Relaxed structures: I4/mmm SnF4(001) on F-43m CdS(100)

2 cells of SnF4(001) on 2 of CdS(100), with [1-10] along [001]; the film is strained by +2.0% and +2.0% in the plane and −0.3% along its normal. The learned potential PET-MAD placed the film on the substrate, for up to three pairs of terminations. DFT then relaxed up to 6 Å on each side of the interface, with the rest of the substrate held and the rest of the film rigid, and the same atoms of each slab alone.

The interface (16 Cd, 40 F, 16 S and 10 Sn atoms), relaxed in r2SCAN+rVV10:
82
Lattice="4.1451 4.1451 0 -4.1451 4.1451 0 0 0 56" pbc="T T F"
Cd 0.002 8.282 7.115
S -1.817 4.143 7.316
S 1.823 4.144 7.319
Cd -2.072 2.071 8.809
Cd -2.072 6.214 8.807
S 0.001 2.061 10.292
S 0 6.23 10.292
Cd 0 0 11.742
Cd 0 4.145 11.742
S -2.072 4.145 13.207
S 2.072 4.145 13.207
Cd -2.072 2.072 14.673
Cd 2.073 2.073 14.673
S 0 2.072 16.138
S 0 6.218 16.138
Cd 0 0 17.604
Cd 0 4.145 17.604
S -2.072 4.145 19.069
S 2.072 4.145 19.069
Cd -2.072 2.072 20.535
Cd 2.072 2.072 20.535
S 0 2.072 22
S 0 6.218 22
Cd 0 0 23.466
Cd 0 4.145 23.466
S -2.059 4.145 24.916
S 2.062 4.145 24.916
Cd -2.057 2.073 26.42
Cd -2.06 6.217 26.42
S 0.014 1.805 27.889
S 0.014 6.488 27.881
Cd 0.019 4.147 28.197
F -1.929 4.146 29.764
F 1.985 4.144 29.765
F -4.108 4.146 31.535
F -2.028 2.072 31.594
F 0.037 4.143 31.634
F -2.032 6.218 31.59
Sn -2.042 4.145 31.656
Sn 2.117 4.145 31.655
F -2.052 4.145 33.541
F 2.142 4.151 33.539
F 0.038 2.075 33.557
F 0.044 6.225 33.559
F -2.034 2.076 35.451
Sn 0.039 2.076 35.451
F -4.106 4.148 35.451
F 0.039 4.148 35.451
F -2.034 6.221 35.451
Sn 0.039 6.221 35.451
F 0.039 2.076 37.346
F -2.034 4.148 37.349
F 2.111 4.148 37.349
F 0.039 6.221 37.346
F -2.034 2.076 39.244
F -4.106 4.148 39.244
Sn -2.034 4.148 39.244
F 0.039 4.148 39.244
Sn 2.111 4.148 39.244
F -2.034 6.221 39.244
F 0.039 2.076 41.142
F -2.034 4.148 41.139
F 2.111 4.148 41.139
F 0.039 6.221 41.142
F -2.034 2.076 43.037
Sn 0.039 2.076 43.037
F -4.106 4.148 43.037
F 0.039 4.148 43.037
F -2.034 6.221 43.037
Sn 0.039 6.221 43.037
F 0.037 2.076 44.923
F 0.037 6.221 44.923
F -2.034 4.156 45.066
F 2.112 4.156 45.066
F -2.034 2.075 46.965
F -4.108 4.145 46.963
Sn -2.035 4.146 46.952
F 0.037 4.145 46.963
Sn 2.11 4.146 46.952
F -2.034 6.22 46.965
F -2.043 4.151 48.826
F 2.102 4.151 48.826

The strained slab of I4/mmm SnF4(001) alone (40 F and 10 Sn atoms), relaxed in r2SCAN+rVV10:
50
Lattice="4.1451 4.1451 0 -4.1451 4.1451 0 0 0 33.6" pbc="T T F"
F -2.024 4.143 7.264
F 2.118 4.144 7.264
F -2.027 2.071 9.118
F -4.098 4.144 9.114
Sn -2.026 4.143 9.132
F 0.047 4.143 9.115
Sn 2.119 4.144 9.132
F -2.027 6.216 9.117
F -2.024 4.145 11.016
F 2.119 4.144 11.016
F 0.049 2.071 11.121
F 0.048 6.218 11.121
F -2.021 2.073 13.005
Sn 0.051 2.073 13.005
F -4.094 4.146 13.005
F 0.051 4.146 13.005
F -2.021 6.218 13.005
Sn 0.051 6.218 13.005
F 0.051 2.073 14.9
F -2.021 4.146 14.903
F 2.124 4.146 14.903
F 0.051 6.218 14.9
F -2.021 2.073 16.798
F -4.094 4.146 16.798
Sn -2.021 4.146 16.798
F 0.051 4.146 16.798
Sn 2.124 4.146 16.798
F -2.021 6.218 16.798
F 0.051 2.073 18.696
F -2.021 4.146 18.694
F 2.124 4.146 18.694
F 0.051 6.218 18.696
F -2.021 2.073 20.592
Sn 0.051 2.073 20.592
F -4.094 4.146 20.592
F 0.051 4.146 20.592
F -2.021 6.218 20.592
Sn 0.051 6.218 20.592
F 0.05 2.073 22.478
F 0.05 6.218 22.478
F -2.021 4.153 22.62
F 2.124 4.153 22.62
F -2.022 2.072 24.519
F -4.096 4.143 24.517
Sn -2.022 4.144 24.506
F 0.05 4.143 24.517
Sn 2.123 4.144 24.506
F -2.022 6.218 24.519
F -2.03 4.149 26.381
F 2.115 4.149 26.381

The interface (16 Cd, 40 F, 16 S and 10 Sn atoms), relaxed in r2SCAN+rVV10:
82
Lattice="4.1451 4.1451 0 -4.1451 4.1451 0 0 0 56" pbc="T T F"
S 1.972 4.136 6.636
Cd 2.097 2.537 8.395
Cd 2.101 5.748 8.383
S 0.008 2.068 9.798
S 0.016 6.221 9.794
Cd -4.126 4.144 11.271
Cd -0.021 4.146 11.266
S -2.072 4.145 12.724
S 2.072 4.145 12.724
Cd -2.072 2.072 14.19
Cd 2.073 2.073 14.19
S 0 2.072 15.655
S 0 6.218 15.655
Cd 0 0 17.121
Cd 0 4.145 17.121
S -2.072 4.145 18.586
S 2.072 4.145 18.586
Cd -2.072 2.072 20.052
Cd 2.072 2.072 20.052
S 0 2.072 21.517
S 0 6.218 21.517
Cd 0 0 22.983
Cd 0 4.145 22.983
S -2.072 4.145 24.448
S 2.072 4.145 24.448
Cd -2.003 6.21 25.935
Cd 2.027 6.239 25.88
S -0.028 1.932 27.272
S 0.055 6.19 27.452
Cd -0.049 3.909 28.76
Cd 4.014 4.093 28.953
S -2.094 4.992 29.773
F 1.979 4.156 30.131
F -0.441 2.691 30.649
F -0.061 8.167 31.659
Sn -1.728 3.881 31.821
F 1.826 6.083 31.988
F 2.092 2.149 32.247
Sn 2.174 4.078 32.2
F 0.178 4.361 32.342
F -2.116 4.022 33.664
F 0.063 2.239 34.042
F 2.314 4.348 34.066
F 0.005 6.35 34.056
F 0.049 0.148 35.931
F -2.023 2.22 35.931
Sn 0.05 2.22 35.931
F 2.122 2.22 35.931
F 0.049 4.293 35.931
Sn 0.05 6.366 35.931
F 0.05 2.22 37.826
F -2.023 4.293 37.829
F 2.122 4.293 37.829
F 0.05 6.366 37.826
F 0.049 0.148 39.724
F -2.023 2.22 39.724
F 2.122 2.22 39.724
Sn -2.023 4.293 39.724
F 0.049 4.293 39.724
Sn 2.122 4.293 39.724
F 0.05 2.22 41.622
F -2.023 4.293 41.619
F 2.122 4.293 41.619
F 0.05 6.366 41.622
F 0.049 0.148 43.517
F -2.023 2.22 43.517
Sn 0.05 2.22 43.517
F 2.122 2.22 43.517
F 0.049 4.293 43.517
Sn 0.05 6.366 43.517
F 0.048 2.221 45.404
F 0.048 6.366 45.404
F -2.023 4.301 45.546
F 2.122 4.301 45.546
F 0.048 0.145 47.443
F -2.024 2.22 47.445
F 2.121 2.22 47.445
Sn -2.024 4.291 47.432
F 0.048 4.29 47.443
Sn 2.121 4.291 47.432
F -2.032 4.296 49.306
F 2.113 4.296 49.306
